Relaxed structures: amorphous SiO2/HfO2 with an oxide layer of 50% Cs and 50% Zr

Each slab has the added oxide between SiO2 below and HfO2 above. Learned potentials melted, quenched and relaxed it. DFT then relaxed only its middle, for up to 12 steps.

A slab (Cs4Hf24O106Si24Zr4), relaxed in r2SCAN:
162
Lattice="10.5 0 0 0 10.5 0 0 0 30" pbc="T T F"
O 3.771 7.743 5.423
O 9.585 5.311 5.527
O 9.465 2.635 5.65
O 9.933 0.17 5.701
O 1.26 6.575 5.7
O 5.697 9.625 5.704
O 1.648 9.165 5.801
O 7.476 1.032 6.064
Si 2.315 7.725 6.12
O 9.752 8.157 6.08
O 6.062 6.858 6.194
Si 5.131 8.196 6.21
Si 10.224 6.617 6.265
Si 9.016 1.282 6.418
O 4.958 1.707 6.401
Si 0.182 9.459 6.417
Si 6.038 0.501 6.527
Si 9.757 3.975 6.455
O 5.662 4.224 6.769
O 0.708 3.971 7.172
Si 4.71 3.021 7.338
O 3.136 3.356 7.367
Si 5.891 5.716 7.369
O 8.655 4.036 7.644
O 2.402 7.455 7.73
O 9.818 6.382 7.836
O 4.741 8.423 7.781
O 9.345 1.273 8.038
O 0.458 9.829 7.993
O 6.136 0.165 8.086
Si 1.774 3.389 8.237
O 4.539 5.926 8.26
O 7.151 5.95 8.357
Si 8.667 5.42 8.477
Si 3.788 7.325 8.537
O 1.317 1.88 8.668
Si 0.189 0.711 8.827
O 5.104 2.772 8.883
O 1.952 4.527 9.386
Si 6.298 10.179 9.66
O 3.165 7.061 10.01
O 9.102 5.553 10.056
O 5.649 8.735 10.1
O 7.883 10.056 10.065
O 10.326 0.302 10.347
Si 4.699 2.204 10.383
Si 2.364 5.68 10.461
O 9.761 8.223 10.485
O 5.761 0.914 10.567
O 3.231 1.786 10.638
Si 9.937 6.673 10.947
Si 9.207 9.691 10.901
Cs 8.276 2.756 10.981
O 5.457 6.035 11.032
O 0.98 6.277 11.023
O 5.298 3.402 11.376
Si 5.62 7.644 11.39
O 3.159 5 11.681
O 7.214 7.618 11.839
Si 4.783 4.855 11.945
Cs 2.391 9.928 11.858
O 4.554 8.099 12.433
O 9.492 6.597 12.496
O 9.137 9.948 12.5
O 7.509 5.014 12.826
Si 7.904 6.574 12.875
O 5.037 4.912 13.54
O 9.217 1.765 13.791
Si 9.235 0.126 14.009
O 7.661 7.25 14.316
Zr 6.705 4.063 14.452
Cs 1.419 5.611 14.474
Cs 5.074 9.65 14.492
O 5.708 2.317 14.652
O 0.14 10.315 14.761
O 7.942 10.377 14.947
O 8.755 3.959 15.006
Si 9.676 2.668 15.113
O 0.777 2.639 15.245
O 6.714 5.466 15.933
Si 7.581 6.918 15.894
O 3.014 1.005 15.968
O 3.897 4.253 16.216
Hf 1.119 0.788 16.295
Zr 4.487 2.385 16.259
O 9.04 7.165 16.503
O 9.328 1.872 16.57
O 3.106 7.265 16.622
O 6.3 7.711 16.573
Zr 7.41 0.737 16.765
Zr 4.739 6.094 16.785
O 6.433 2.678 17.027
O 0.994 9.442 17.432
O 5.73 10.381 17.395
O 8.15 9.592 17.656
O 1.054 1.881 18.07
Hf 9.727 8.352 18.096
Hf 2.572 8.268 18.314
O 5.223 4.982 18.37
O 4.285 2.239 18.494
Hf 6.364 8.665 18.501
O 0.877 7.109 18.638
O 4.63 7.411 18.556
O 7.949 1.536 18.721
Hf 9.707 2.722 18.693
O 7.971 7.322 18.8
Hf 6.437 3.334 18.988
O 8.29 4.244 18.971
Hf 2.445 2.997 19.091
O 3.499 9.85 19.129
O 0.612 4.148 19.193
O 9.543 9.466 19.804
O 2.972 4.763 19.887
Hf 4.545 0.71 20.041
O 6.36 10.05 20.015
Hf 4.635 6.018 20.127
Hf 1.145 5.865 20.206
Hf 7.899 5.946 20.216
Hf 8.267 0.287 20.361
O 2.768 7.232 20.426
O 9.657 1.912 20.495
O 6.129 2.069 20.518
O 6.241 4.79 20.517
O 2.843 1.858 20.57
O 6.25 7.325 20.551
O 9.784 6.448 20.671
O 1.021 3.753 22.165
O 4.527 3.752 22.159
O 8.025 3.754 22.162
O 1.026 9.004 22.175
O 4.528 9.005 22.175
O 8.029 9.007 22.176
O 1.025 1.226 22.362
O 4.526 1.225 22.361
O 8.026 1.226 22.369
O 1.027 6.478 22.363
O 4.527 6.479 22.358
O 8.026 6.481 22.363
Hf 2.776 2.342 22.645
Hf 6.276 2.341 22.647
Hf 9.775 2.344 22.651
Hf 2.777 7.595 22.656
Hf 6.276 7.596 22.655
Hf 9.777 7.596 22.657
Hf 1.026 5.007 23.749
Hf 4.526 5.005 23.743
Hf 8.024 5.005 23.747
Hf 1.026 10.26 23.758
Hf 4.525 10.26 23.758
Hf 8.026 10.258 23.762
O 2.777 3.714 24.114
O 6.274 3.711 24.116
O 9.772 3.713 24.122
O 2.776 8.966 24.129
O 6.277 8.963 24.131
O 9.779 8.966 24.132
O 2.776 0.909 24.179
O 6.272 0.907 24.183
O 9.777 0.909 24.183
O 2.777 6.154 24.177
O 6.274 6.153 24.176
O 9.775 6.154 24.177

A slab (Cs4Hf24O106Si24Zr4), relaxed in r2SCAN:
162
Lattice="10.5 0 0 0 10.5 0 0 0 30" pbc="T T F"
O 0.125 0.099 5.34
O 0.422 7.996 5.397
O 2.744 9.601 5.547
O 8.546 9.056 5.644
O 8.246 1.367 5.764
Si 1.164 9.407 5.806
O 7.656 3.997 5.949
O 8.871 6.288 5.907
Si 9.131 0.048 6.046
Si 9.46 7.758 6.127
O 4.395 0.877 6.497
O 6.388 6.367 6.484
O 4.925 8.612 6.561
Si 7.702 5.45 6.683
Si 3.871 9.848 6.731
Si 7.792 2.586 6.754
O 3.899 6.18 7.204
Si 5.206 7.167 7.245
O 3.931 3.467 7.308
O 6.352 2.299 7.407
O 1.158 9.436 7.417
Si 4.771 2.083 7.54
O 9.299 10.493 7.676
O 9.624 7.905 7.763
O 8.867 2.793 7.965
Si 3.706 4.853 8.14
Si 10.282 9.322 8.223
O 7.91 5.144 8.289
O 3.472 9.816 8.319
O 2.251 5.004 8.838
O 5.641 7.363 8.809
O 4.45 1.598 9.053
Si 8.786 3.986 9.076
O 4.848 4.945 9.303
O 10.28 4.516 9.454
Si 3.613 0.289 9.611
O 10.197 9.189 9.834
Si 1.199 5.042 10.047
Si 5.353 6.339 10.03
O 2.114 0.617 10.175
O 8.174 3.383 10.419
O 0.96 6.443 10.813
O 4.485 10.307 10.893
O 6.576 5.94 10.975
O 4.188 6.931 10.955
O 1.996 4.15 11.15
O 8.709 7.216 11.199
Si 9.473 8.661 11.213
Cs 5.292 3.042 11.482
Si 1.625 0.608 11.755
O 8.454 9.793 11.771
O 0.051 0.642 11.965
Si 8.751 3.344 11.957
Si 7.722 6.274 12.101
O 10.334 3.361 12.157
Si 1.024 7.031 12.346
O 0.183 8.409 12.275
O 2.187 1.979 12.422
Si 1.411 3.388 12.446
O 8.252 1.911 12.503
O 8.2 4.745 12.546
O 2.486 9.981 12.518
Si 4.121 10.051 12.492
Si 4.081 7.121 12.585
Si 9.086 0.477 12.749
O 2.511 7.294 12.83
O 4.715 8.608 12.924
O 4.742 5.942 13.394
O 4.66 0.715 13.454
O 0.396 6.088 13.501
O 7.285 6.87 13.514
O 1.785 3.948 13.886
O 9.1 0.117 14.262
O 6.013 3.566 14.321
Si 1.124 5.211 14.727
Zr 6.269 5.499 14.792
Zr 4.619 2.328 14.866
Cs 6.466 9.269 15.251
O 2.348 5.917 15.463
O 10.439 4.739 15.691
Cs 10.393 8.498 15.835
O 3.692 3.412 16.203
O 7.678 5.307 16.214
O 5.471 1.472 16.314
Cs 8.479 2.013 16.411
O 5.224 6.122 16.405
Zr 3.261 5.324 17.217
Zr 9.842 5.163 17.621
O 1.239 5.861 17.843
O 1.782 8.36 17.908
Hf 4.571 2.358 18.007
Hf 6.689 5.67 17.975
O 2.958 1.175 18.107
O 8.635 6.817 18.136
O 4.732 9.12 18.099
O 5.195 4.323 18.307
O 10.411 3.443 18.494
O 8.477 10.165 18.489
O 2.78 3.729 18.567
O 8.009 4.22 18.581
Hf 2.851 9.669 18.709
O 5.996 0.915 18.828
O 3.601 6.469 18.905
Hf 6.568 9.431 18.95
Hf 1.347 2.178 19.246
O 0.987 0.155 19.282
O 6.465 7.358 19.261
Hf 1.398 6.993 19.544
O 10.164 5.673 19.896
O 4.623 2.527 20.13
O 10.392 8.347 20.087
Hf 9.627 10.37 20.114
Hf 8.69 7.17 20.201
O 9.986 1.903 20.338
Hf 8.987 3.74 20.281
Hf 3.758 4.363 20.344
Hf 4.608 7.462 20.446
O 2.753 8.583 20.432
O 5.403 9.529 20.619
Hf 5.695 1.098 20.794
O 7.94 9.149 20.762
O 7.417 2.185 20.885
O 2.265 2.522 20.875
O 7.854 5.506 20.903
O 2.285 5.688 20.886
O 5.121 5.655 20.907
O 3.805 0.426 22.475
O 9.058 0.427 22.487
O 3.805 3.933 22.48
O 9.057 3.93 22.488
O 3.805 7.426 22.477
O 9.058 7.424 22.487
O 1.278 0.426 22.673
O 6.53 0.427 22.677
O 1.276 3.93 22.667
O 6.531 3.928 22.677
O 1.275 7.424 22.673
O 6.529 7.428 22.68
Hf 2.395 2.179 22.955
Hf 7.648 2.177 22.968
Hf 2.396 5.677 22.96
Hf 7.647 5.679 22.971
Hf 2.393 9.175 22.957
Hf 7.645 9.178 22.969
Hf 5.056 0.426 24.061
Hf 10.313 0.426 24.068
Hf 5.059 3.928 24.065
Hf 10.313 3.926 24.069
Hf 5.055 7.427 24.066
Hf 10.311 7.425 24.071
O 3.763 2.178 24.429
O 9.017 2.177 24.442
O 3.761 5.686 24.438
O 9.015 5.683 24.448
O 3.762 9.179 24.43
O 9.018 9.179 24.44
O 0.96 2.179 24.484
O 6.204 2.177 24.489
O 0.96 5.672 24.491
O 6.203 5.676 24.493
O 0.961 9.174 24.49
O 6.204 9.178 24.493

A slab (Cs4Hf24O106Si24Zr4), relaxed in r2SCAN:
162
Lattice="10.5 0 0 0 10.5 0 0 0 30" pbc="T T F"
O 7.008 1.477 5.306
O 7.602 4.289 5.338
O 7.91 9.407 5.391
O 3.692 1.853 5.506
O 3.615 4.779 5.606
O 8.846 6.849 5.564
O 2.352 7.379 5.681
O 5.194 10.15 5.71
O 0.074 8.82 5.914
Si 6.789 10.482 5.95
O 2.514 9.981 6.008
Si 7.038 2.917 6.075
Si 9.007 8.393 6.117
Si 7.943 5.652 6.211
Si 3.836 0.393 6.26
Si 3.943 3.288 6.26
Si 2.973 6.073 6.429
Si 1.629 8.667 6.402
O 6.534 6.389 6.523
O 5.534 3.272 6.616
O 8.116 2.613 7.241
O 1.665 5.462 7.18
O 4.109 6.675 7.435
O 2.869 3.189 7.49
O 8.678 5.124 7.575
O 6.96 10.434 7.571
O 8.649 8.45 7.715
O 0.127 3.354 7.794
O 3.984 0.674 7.865
Si 5.672 6.67 7.854
Si 1.584 4.051 7.958
O 1.655 8.47 8.028
Si 9.042 3.619 8.089
Si 7.398 9.168 8.491
O 6.181 8.06 8.55
O 5.913 5.393 8.822
O 4.097 8.855 8.973
Si 2.549 8.626 9.347
Si 4.011 10.448 9.292
O 1.838 4.311 9.521
O 8.6 3.346 9.615
O 2.467 10.209 9.948
O 7.544 9.691 10.013
O 5.179 0.498 10.229
O 2.407 7.368 10.32
Si 6.093 5.348 10.441
O 6.173 3.755 10.756
Si 7.63 3.04 10.894
O 10.317 5.057 10.942
O 7.581 5.912 10.947
Si 6.58 0.129 11.012
Si 1.289 4.322 11.039
O 7.497 1.474 11.115
O 4.789 6.1 11.117
Si 3.241 6.577 11.497
O 1.338 2.859 11.69
Si 8.914 5.268 11.741
Cs 10.154 10.061 11.819
O 2.33 5.297 11.866
O 8.384 3.765 12.151
O 6.334 10.059 12.448
O 3.259 7.566 12.75
Zr 2.663 1.834 12.96
O 4.183 2.775 13.041
O 9.343 6.154 12.993
O 2.955 10.239 13.197
O 8.056 8.384 13.463
Si 3.28 8.802 13.85
Si 8.79 7.156 14.171
Cs 5.175 5.151 14.408
Zr 6.519 9.418 14.446
O 4.731 8.581 14.531
O 1.672 2.395 14.631
O 0.365 10.352 14.694
O 10.159 7.687 14.923
O 2.128 8.411 14.973
O 5.978 0.699 15.216
O 7.933 6.232 15.166
Si 0.61 8.903 15.371
Cs 1.309 5.142 15.79
Zr 1.458 1.062 16.012
O 7.524 8.746 16.088
O 3.403 0.761 16.235
Cs 7.991 3.225 16.32
Si 5.01 0.737 16.525
O 0.531 9.339 16.958
Zr 7.708 7.078 17.104
O 6.029 5.951 17.213
O 5.437 2.078 17.349
O 0.476 2.063 17.367
O 5.312 9.886 17.385
O 9.497 6.037 17.469
O 1.083 4.314 18.946
O 6.37 7.729 18.944
O 8.833 7.957 18.899
Hf 10.3 9.41 18.861
O 9.137 0.707 18.968
O 6.406 4.148 19.043
O 3.853 4.258 18.971
O 3.812 7.562 19.003
Hf 5.285 5.906 19.078
Hf 5.087 2.621 19.227
O 9.108 3.999 19.157
Hf 4.983 9.261 19.19
O 4.161 0.718 19.286
Hf 10.46 2.482 19.263
Hf 10.323 5.896 19.279
O 0.919 7.769 19.387
O 1.22 0.06 19.616
O 6.67 2.184 20.475
Hf 2.502 4.24 20.52
O 6.57 9.65 20.491
Hf 7.981 0.649 20.626
Hf 2.717 0.79 20.639
O 1.449 2.445 20.62
Hf 7.725 4.13 20.564
Hf 2.554 7.475 20.595
Hf 7.702 7.771 20.556
O 6.636 5.966 20.678
O 1.356 5.857 20.896
O 9.104 5.992 20.941
O 3.92 2.554 21.047
O 3.895 5.919 21.02
O 3.611 9.349 20.99
O 9.181 9.403 21.033
O 9.187 2.362 21.085
O 2.727 0.684 22.705
O 7.977 0.666 22.704
O 2.728 4.178 22.698
O 7.977 4.167 22.699
O 2.727 7.686 22.702
O 7.977 7.67 22.703
O 0.007 0.677 22.901
O 5.257 0.675 22.898
O 0.006 4.174 22.9
O 5.256 4.175 22.894
O 0.004 7.679 22.902
O 5.256 7.678 22.896
Hf 4.141 2.425 23.183
Hf 9.392 2.424 23.186
Hf 4.145 5.926 23.18
Hf 9.394 5.923 23.185
Hf 4.14 9.427 23.187
Hf 9.39 9.426 23.189
Hf 1.477 0.679 24.292
Hf 6.726 0.67 24.289
Hf 1.482 4.177 24.287
Hf 6.729 4.169 24.284
Hf 1.479 7.68 24.289
Hf 6.728 7.67 24.287
O 0.332 2.429 24.716
O 2.775 2.433 24.66
O 5.58 2.423 24.711
O 8.021 2.418 24.657
O 0.337 5.929 24.711
O 2.778 5.93 24.653
O 5.584 5.923 24.708
O 8.026 5.914 24.657
O 0.33 9.431 24.718
O 2.773 9.431 24.662
O 5.579 9.423 24.715
O 8.021 9.415 24.663

A slab (Cs4Hf24O106Si24Zr4), relaxed in r2SCAN:
162
Lattice="10.5 0 0 0 10.5 0 0 0 30" pbc="T T F"
O 0.666 5.363 5.285
O 9.705 2.914 5.367
O 4.953 0.424 5.726
O 2.442 7.147 5.655
O 10.183 0.298 5.794
O 7.594 1.298 5.805
O 0.193 8.203 5.891
O 2.316 9.972 5.892
Si 9.18 1.547 6.144
Si 10.303 4.247 6.101
O 4.221 5.457 6.133
Si 0.956 6.766 6.108
O 5.508 2.968 6.261
Si 6.073 1.426 6.408
O 6.653 5.391 6.399
O 4.506 8.368 6.354
Si 0.749 9.684 6.357
Si 3.874 9.891 6.428
O 9.153 5.271 6.559
Si 3.725 6.947 6.591
Si 5.353 4.503 6.778
O 0.578 3.699 7.422
Si 7.882 5.614 7.404
O 9.308 1.839 7.742
O 0.909 6.389 7.708
O 6.154 0.969 7.973
O 0.769 9.697 7.99
O 8.375 9.784 7.988
O 3.804 10.355 7.992
O 7.91 7.113 8.054
O 3.369 6.848 8.187
O 5.13 4.514 8.399
Si 10.492 2.656 8.517
O 7.689 4.542 8.625
Si 8.159 8.516 8.768
Si 4.909 0.551 8.942
O 1.204 1.643 8.895
Si 2.011 6.292 8.893
Si 1.18 0.046 9.316
O 2.072 4.723 9.312
O 4.399 2.034 9.512
Si 4.81 3.598 9.776
O 9.851 3.026 9.914
Si 7.322 4.828 10.203
O 5.497 10.209 10.181
O 2.584 10.324 10.18
O 1.864 6.773 10.407
O 8.116 8.38 10.368
O 0.149 9.866 10.436
O 6.317 3.578 10.515
O 3.795 4.254 10.89
O 6.49 6.068 10.903
O 8.74 4.945 11.012
Si 2.296 5.124 10.954
Si 9.911 3.837 11.283
O 0.892 4.382 11.566
Si 5.694 0.147 11.736
Si 2.905 9.953 11.727
O 3.278 8.422 11.993
Si 7.947 8.646 11.958
Si 0.281 9.368 11.988
O 6.434 1.485 12.132
O 4.166 0.283 12.324
O 6.597 9.443 12.346
O 9.393 2.939 12.53
O 2.634 5.8 12.478
O 0.789 7.901 12.524
O 9.247 9.462 12.543
Si 6.563 6.19 12.565
O 1.512 10.325 12.564
O 7.824 7.268 12.788
Si 2.36 7.356 12.819
Zr 7.458 2.879 13.102
Cs 2.494 2.636 13.246
O 7.074 4.796 13.217
O 5.286 6.691 13.357
O 2.681 7.414 14.411
Cs 9.977 6.238 14.735
O 4.368 4.183 14.78
O 7.402 2.264 14.907
Hf 4.222 6.151 15.045
Cs 7.3 9.402 15.529
O 2.237 2.542 16.157
O 5.57 6.938 16.294
O 9.453 3.969 16.371
Zr 4.171 3.291 16.564
Cs 2.346 9.812 16.55
O 3.057 5.493 16.678
O 9.447 1.392 16.843
Zr 7.753 3 16.763
O 6.113 4.262 16.859
Hf 0.465 2.75 17.013
O 5.261 1.595 17.057
O 8.411 6.679 17.49
Hf 6.572 6.097 17.797
O 0.117 9.522 18.447
O 7.598 1.934 18.524
O 3.753 3.796 18.496
O 0.627 4.229 18.509
O 4.422 9.727 18.519
O 0.725 1.661 18.647
Zr 2.503 5.529 18.632
O 7.606 9.87 18.584
Hf 5.892 0.55 18.69
O 7.853 4.509 18.659
Hf 9.409 0.613 18.823
O 0.879 6.813 18.922
Hf 9.564 5.721 18.955
O 3.705 6.871 19.29
O 6.302 7.304 19.413
Hf 0.489 8.511 20.057
Hf 4.202 8.572 20.1
O 5.678 1.862 20.152
Hf 7.575 3.236 20.218
O 9.212 7.267 20.179
Hf 7.627 8.566 20.191
O 9.375 2.014 20.346
Hf 0.785 2.952 20.279
Hf 4.083 3.086 20.34
O 2.486 1.955 20.548
O 2.354 9.246 20.543
O 2.346 4.552 20.614
O 5.883 4.364 20.7
O 9.407 4.546 20.659
O 5.919 9.694 20.682
O 9.368 9.807 20.652
O 0.625 3.327 22.336
O 4.128 3.324 22.331
O 7.626 3.328 22.331
O 0.633 8.577 22.318
O 4.128 8.576 22.329
O 7.627 8.578 22.322
O 0.631 0.607 22.515
O 4.132 0.603 22.527
O 7.629 0.605 22.522
O 0.633 5.852 22.52
O 4.13 5.852 22.521
O 7.63 5.855 22.519
Hf 2.381 4.736 22.814
Hf 5.88 4.738 22.81
Hf 9.379 4.74 22.815
Hf 2.379 9.989 22.806
Hf 5.881 9.99 22.812
Hf 9.38 9.993 22.8
Hf 0.629 2.072 23.916
Hf 4.131 2.075 23.916
Hf 7.63 2.076 23.915
Hf 0.633 7.329 23.904
Hf 4.131 7.323 23.911
Hf 7.631 7.328 23.907
O 2.376 0.926 24.335
O 5.883 0.927 24.343
O 9.382 0.928 24.332
O 2.38 3.369 24.291
O 5.878 3.369 24.285
O 9.373 3.372 24.292
O 2.382 6.178 24.336
O 5.881 6.176 24.335
O 9.382 6.183 24.334
O 2.375 8.621 24.281
O 5.883 8.618 24.284
O 9.381 8.623 24.271

A slab (Cs4Hf24O106Si24Zr4), relaxed in r2SCAN:
162
Lattice="10.5 0 0 0 10.5 0 0 0 30" pbc="T T F"
O 6.724 8.22 5.141
O 9.567 7.525 5.162
O 1.742 6.793 5.618
O 4.538 7.1 5.662
Si 8.147 7.855 5.93
Si 0.199 6.823 6.14
Si 5.357 8.448 6.079
O 7.968 3.675 6.311
O 10.166 5.298 6.39
Si 3.17 6.574 6.39
O 4.016 9.436 6.421
O 6.979 1.038 6.603
O 5.403 3.307 6.591
O 3.407 5.007 6.642
O 8.493 9.266 6.712
O 7.877 6.436 6.775
Si 6.842 2.643 6.939
Si 8.683 5.002 6.996
O 6.141 8.973 7.436
Si 7.304 10.127 7.424
O 0.11 7.643 7.542
Si 4.506 4.257 7.557
O 3.148 7.397 7.795
Si 3.329 9.028 7.869
O 1.824 9.548 8.119
O 6.963 2.756 8.549
O 5.345 5.358 8.471
O 3.683 3.305 8.568
O 8.854 4.557 8.569
Si 0.592 8.653 8.706
O 7.638 0.006 8.95
O 9.391 1.949 9.196
O 4.172 9.455 9.185
O 10.077 9.801 9.189
Si 8.362 3.193 9.288
Si 9.023 0.396 9.665
O 1.954 5.122 9.891
O 1.01 7.661 9.937
Si 5.483 5.839 9.992
Si 3.162 3.99 10.059
O 7.073 5.879 10.283
O 4.928 7.287 10.392
Si 4.727 8.886 10.604
O 4.504 4.745 10.724
O 9.882 5.784 10.743
Si 0.978 6.205 10.678
O 8.258 3.674 10.833
O 2.683 2.881 11.101
Si 8.371 5.299 11.078
O 6.135 9.553 11.074
O 8.593 0.195 11.201
O 3.633 9.068 11.774
Si 7.534 9.66 11.918
O 8.196 8.182 12.046
O 1.543 6.305 12.201
Cs 6.167 2.48 12.508
O 8.003 5.638 12.621
O 3.592 1.041 12.683
Si 2.822 2.522 12.737
O 1.393 10.143 12.869
Si 3.039 10.029 12.967
O 1.324 2.209 13.329
Si 8.425 7.115 13.264
O 7.246 10.289 13.353
O 3.693 3.552 13.53
Cs 4.546 6.314 13.62
O 9.965 6.924 13.624
O 9.613 0.889 13.789
Si 0.995 6.452 13.752
Si 0.716 0.789 13.862
O 3.47 9.513 14.42
Si 8.199 0.483 14.551
O 1.192 5.095 14.606
O 7.618 7.405 14.581
O 1.719 7.587 14.607
O 7.405 1.725 15.082
Cs 8.539 4.192 15.327
O 1.22 0.392 15.356
O 8.558 9.808 15.586
Zr 1.947 9.099 15.901
Cs 4.693 1.403 16.126
Zr 1.848 5.086 16.54
Zr 8.065 8.157 16.512
O 3.34 6.46 16.625
O 6.666 6.562 16.764
O 0.128 8.71 17.02
O 0.037 4.617 17.233
O 6.459 9.1 17.209
O 3.463 9.161 17.241
O 2.932 3.685 17.346
Zr 5.004 7.368 17.303
O 8.511 8.199 18.682
O 5.092 5.702 18.921
Hf 10.409 9.291 18.911
O 1.568 0.203 18.981
O 8.643 0.188 19.034
O 5.263 3.105 18.994
O 8.498 3.066 18.968
O 1.71 8.157 19.038
O 5.109 0.283 19.082
Hf 10.154 4.395 19.144
O 1.69 5.344 19.055
O 8.482 5.572 19.077
O 5.047 8.263 19.129
Hf 3.531 4.274 19.166
Hf 3.297 9.447 19.318
Hf 6.861 9.543 19.253
Hf 6.89 4.204 19.482
O 0.113 2.728 20.221
O 3.169 2.697 20.35
Hf 5.116 1.642 20.518
Hf 8.671 1.579 20.474
Hf 1.624 6.82 20.535
Hf 8.589 6.961 20.531
Hf 1.562 1.404 20.597
Hf 5.074 6.897 20.648
O 10.304 8.016 20.557
O 6.891 8.075 20.728
O 6.897 2.777 20.884
O 3.341 8.009 20.875
O 3.358 0.245 21.018
O 6.877 0.296 20.964
O 10.333 0.292 21.05
O 3.437 5.462 20.99
O 6.783 5.513 21.039
O 10.335 5.507 20.959
O 1.601 1.402 22.682
O 5.112 1.403 22.679
O 8.606 1.409 22.679
O 1.609 6.652 22.674
O 5.104 6.654 22.677
O 8.605 6.657 22.674
O 1.607 4.122 22.87
O 5.106 4.124 22.867
O 8.606 4.129 22.874
O 1.604 9.374 22.871
O 5.105 9.376 22.876
O 8.605 9.379 22.87
Hf 3.356 5.24 23.157
Hf 6.855 5.243 23.157
Hf 10.357 5.241 23.157
Hf 3.355 10.489 23.162
Hf 6.855 10.495 23.164
Hf 10.355 10.494 23.163
Hf 1.605 2.655 24.265
Hf 5.106 2.657 24.261
Hf 8.605 2.656 24.266
Hf 1.604 7.902 24.26
Hf 5.104 7.903 24.263
Hf 8.604 7.907 24.259
O 3.357 1.36 24.631
O 6.859 1.362 24.639
O 10.353 1.361 24.64
O 3.355 6.608 24.632
O 6.854 6.611 24.631
O 10.357 6.61 24.628
O 3.356 3.802 24.687
O 6.853 3.805 24.686
O 10.356 3.804 24.689
O 3.352 9.05 24.69
O 6.855 9.053 24.689
O 10.353 9.052 24.687

A slab (Cs4Hf24O106Si24Zr4), relaxed in r2SCAN:
162
Lattice="10.5 0 0 0 10.5 0 0 0 30" pbc="T T F"
O 8.241 4.316 5.233
O 5.349 4.508 5.366
O 0.232 5.026 5.352
O 10.277 2.437 5.755
O 2.716 5.594 5.766
O 0.695 7.567 5.823
Si 9.689 3.949 5.939
Si 6.854 4.629 6.048
O 0.072 10.287 6.001
O 8.18 1.117 6.195
Si 1.188 6.043 6.17
O 2.595 9.152 6.182
Si 3.985 4.705 6.291
O 5.634 1.477 6.415
O 3.477 3.138 6.53
Si 0.996 9.025 6.489
Si 9.772 1.103 6.553
O 6.851 6.189 6.558
O 5.046 8.304 6.994
Si 7.044 1.832 7.11
Si 4.295 1.884 7.227
O 6.988 3.467 7.199
Si 3.743 9.258 7.331
O 3.729 0.395 7.544
O 4.532 5.652 7.542
Si 5.669 6.847 7.497
O 9.613 4.097 7.566
O 0.929 5.877 7.781
O 0.747 9.041 8.1
O 9.845 1.242 8.204
O 7.288 1.22 8.606
O 4.702 2.615 8.611
Si 10.188 5.199 8.604
O 3.22 8.6 8.724
O 8.946 6.193 8.889
O 6.398 7.083 8.922
Cs 1.565 2.556 9.309
Si 8.695 0.904 9.412
Si 1.706 8.665 9.387
Si 7.624 6.39 9.766
O 0.297 4.849 10.034
O 8.411 9.962 9.989
O 1.165 7.373 10.149
Si 5.008 2.061 10.195
O 7.232 4.948 10.358
O 1.834 9.93 10.408
O 3.593 1.369 10.591
O 9.197 1.938 10.61
O 6.1 1.026 10.726
Zr 6.504 9.491 10.91
O 5.225 3.431 11.049
O 7.797 7.484 10.961
Si 0.855 6.044 11.111
O 4.413 9.388 11.09
Si 3.194 10.398 11.204
Si 6.547 4.186 11.612
O 2.061 5.537 11.921
O 9.943 6.339 11.897
Si 8.928 2.217 12.216
O 7.577 3.135 12.289
Si 8.816 7.396 12.302
O 9.558 8.803 12.551
O 2.719 0.321 12.69
O 6.045 5.231 12.712
O 6.801 9.376 12.665
O 8.603 0.801 12.97
O 10.092 2.85 13.129
O 7.874 6.902 13.493
Si 9.386 10.015 13.589
Cs 3.393 4.352 13.876
O 0.375 0.091 13.969
Si 6.509 6.175 13.987
Si 1.998 0.213 14.126
Cs 5.852 0.983 14.051
O 5.227 7.109 14.308
O 2.095 1.65 14.886
O 2.745 9.535 14.891
O 8.705 9.551 14.97
Zr 0.263 2.53 15.068
O 6.823 5.209 15.232
O 10.084 7.223 15.245
Zr 3.811 7.947 15.466
O 0.891 4.251 15.601
Si 9.04 8.266 15.944
O 2.5 6.618 15.972
Hf 0.618 6.036 16.447
O 7.64 7.604 16.382
O 9.822 1.824 16.659
O 4.71 8.701 16.984
Zr 7.302 5.752 17.114
O 9.255 5.181 17.189
O 9.897 8.756 17.24
Cs 4.391 1.663 17.346
O 5.83 4.424 17.712
O 0.801 6.211 18.471
Hf 9.53 1.692 18.617
O 5.982 6.819 18.697
O 3.209 3.711 18.79
O 3.235 10.078 18.835
O 8.245 10.49 18.812
O 8.317 3.371 18.871
O 3.359 6.805 18.873
Hf 4.44 8.489 18.96
Hf 4.578 5.15 19.067
O 8.649 6.898 19.068
O 0.374 3.106 19.213
Hf 9.628 8.901 19.173
Hf 9.782 4.976 19.263
O 0.294 0.247 19.353
O 5.989 1.675 20.097
O 0.748 8.431 20.249
O 5.976 8.869 20.218
Hf 1.891 6.752 20.33
Hf 2.02 10.23 20.345
Hf 2.038 3.464 20.354
Hf 7.16 6.924 20.386
Hf 7.09 0.063 20.468
Hf 7.106 3.3 20.465
O 5.963 4.998 20.527
O 0.712 5.136 20.73
O 2.737 1.602 20.833
O 8.495 1.647 20.897
O 3.268 5.144 20.898
O 8.457 5.109 20.875
O 3.229 8.516 20.873
O 8.419 8.699 20.879
O 2.03 3.372 22.531
O 7.279 3.365 22.531
O 2.029 6.867 22.531
O 7.278 6.869 22.531
O 2.028 10.365 22.529
O 7.278 10.368 22.532
O 4.557 3.367 22.729
O 9.809 3.366 22.727
O 4.557 6.868 22.726
O 9.807 6.862 22.728
O 4.558 10.367 22.728
O 9.805 10.365 22.727
Hf 3.446 1.616 23.012
Hf 8.694 1.617 23.013
Hf 3.444 5.117 23.014
Hf 8.694 5.114 23.014
Hf 3.444 8.618 23.013
Hf 8.693 8.614 23.013
Hf 0.782 3.366 24.117
Hf 6.031 3.366 24.118
Hf 0.781 6.863 24.117
Hf 6.03 6.867 24.116
Hf 0.78 10.364 24.114
Hf 6.032 10.366 24.118
O 2.078 1.618 24.482
O 4.886 1.616 24.543
O 7.328 1.619 24.489
O 10.136 1.616 24.54
O 2.077 5.119 24.489
O 4.884 5.118 24.541
O 7.325 5.117 24.486
O 10.134 5.114 24.544
O 2.078 8.616 24.488
O 4.887 8.619 24.54
O 7.329 8.617 24.489
O 10.137 8.614 24.538
